Relaxed structures from a DFT study of a free-standing 0.44 nm thick (0001) film of NbSi2 (P6222); 2 atomic layers

They can include metastable forms, forms that only their symmetry keeps from distorting, and reference structures, such as a clean host or a free molecule. Many lattices were held, and may come from another functional.

A film (2 Nb and 4 Si atoms), relaxed in PBEsol:
6
Lattice="4.8062 0 0 2.4031 4.1623 0 0 0 17.2" pbc="T T F"
Si 4.763 1.246 7.422
Si 2.556 2.748 7.42
Nb 4.914 3.99 7.64
Nb 5.912 2.26 9.487
Si 3.656 0.84 9.709
Si 3.462 3.504 9.706

A film (2 Nb and 4 Si atoms), relaxed in PBEsol:
6
Lattice="4.8062 0 0 2.4031 4.1623 0 0 0 17.2" pbc="T T F"
Si 4.686 1.319 7.442
Si 2.524 2.844 7.442
Nb 2.403 0 7.716
Nb 1.202 2.081 9.484
Si 3.725 0.764 9.758
Si 3.485 3.398 9.758

A film (2 Nb and 4 Si atoms), relaxed in r2SCAN:
6
Lattice="4.8062 0 0 2.4031 4.1623 0 0 0 17.2" pbc="T T F"
Si 4.742 1.271 7.422
Si 2.546 2.778 7.42
Nb 4.914 3.988 7.621
Nb 5.911 2.262 9.507
Si 3.679 0.816 9.708
Si 3.472 3.472 9.706
